Relaxed structures: InAs/In0.0625Al0.9375As0.625Sb0.375 on InP(001)

Each layer is strained to the substrate's lattice, and an alloy is one quasirandom cell.

A superlattice of the two layers (Al22As37In26Sb11), relaxed in r2SCAN:
96
Lattice="8.3226 0 0 0 8.3226 0 0 0 36.5023" pbc="T T T"
In 4.189 0.064 0.805
In 8.291 0.007 0.877
In 4.193 4.09 0.856
In 8.289 4.149 0.88
As 2.098 0.013 2.38
As 6.219 0.014 2.441
As 2.087 4.143 2.396
As 6.233 4.143 2.463
In 2.076 2.075 3.984
In 6.242 2.073 4.029
In 2.1 6.243 3.952
In 6.223 6.246 3.994
As 0.011 6.243 5.526
As 0.01 2.077 5.569
As 4.147 2.079 5.569
As 4.15 6.241 5.564
In 0.003 4.172 7.117
In 4.158 4.161 7.134
In 0.003 8.309 7.117
In 4.158 8.321 7.132
As 2.075 4.163 8.694
As 6.247 4.163 8.696
As 2.075 8.32 8.689
As 6.248 8.32 8.689
In 2.076 2.077 10.253
In 6.248 2.077 10.264
In 2.075 6.246 10.255
In 6.248 6.246 10.266
As 0.009 2.076 11.836
As 4.154 2.068 11.822
As 0.009 6.246 11.836
As 4.154 6.258 11.814
In 0.02 0 13.412
In 0.02 4.161 13.397
In 4.144 4.168 13.358
In 4.143 8.319 13.409
As 6.225 4.17 14.903
As 6.243 8.315 14.947
As 2.102 4.169 14.973
As 2.083 8.315 15.02
In 6.218 2.099 16.464
In 6.241 6.223 16.492
In 2.111 2.101 16.562
In 2.094 6.221 16.589
As 8.28 2.187 18.041
As 4.213 2.082 18.137
As 8.282 6.149 18.105
As 4.215 6.24 18.143
Al 4.27 0 19.469
In 8.227 0.037 19.522
Al 8.203 4.136 19.502
Al 4.268 4.16 19.48
Sb 2.19 0.025 21.048
Sb 2.087 4.132 20.958
As 6.22 4.14 20.984
As 6.121 0.022 21.065
Al 6.14 2.096 22.439
Al 6.211 6.228 22.352
Al 2.082 6.216 22.526
Al 2.199 2.106 22.617
As 4.213 2.094 24.001
Sb 8.289 2.083 24.002
Sb 4.196 6.233 24.033
Sb 8.266 6.245 24.014
Al 4.177 0.12 25.48
Al 4.179 4.046 25.483
Al 8.31 0.01 25.603
Al 8.308 4.156 25.601
As 2.122 0.038 26.906
As 6.203 0.039 26.905
As 2.131 4.13 26.887
As 6.194 4.129 26.892
Al 2.218 6.235 28.219
Al 6.123 6.238 28.181
Al 2.104 2.096 28.315
Al 6.219 2.093 28.281
As 8.295 2.17 29.596
Sb 8.308 6.163 29.626
As 4.189 2.079 29.684
As 4.198 6.241 29.691
Al 4.249 0.006 31.053
Al 4.248 4.151 31.053
In 8.233 0.112 31.189
Al 8.208 4.036 31.162
Sb 2.103 4.105 32.589
As 6.188 4.112 32.581
Sb 2.209 0.037 32.691
As 6.089 0.031 32.67
Al 6.202 6.217 33.931
Al 6.102 2.091 34.066
Al 2.072 6.206 34.14
Al 2.237 2.104 34.283
Sb 8.278 2.079 35.575
Sb 4.201 6.211 35.62
Sb 8.242 6.238 35.587
As 4.231 2.103 35.664
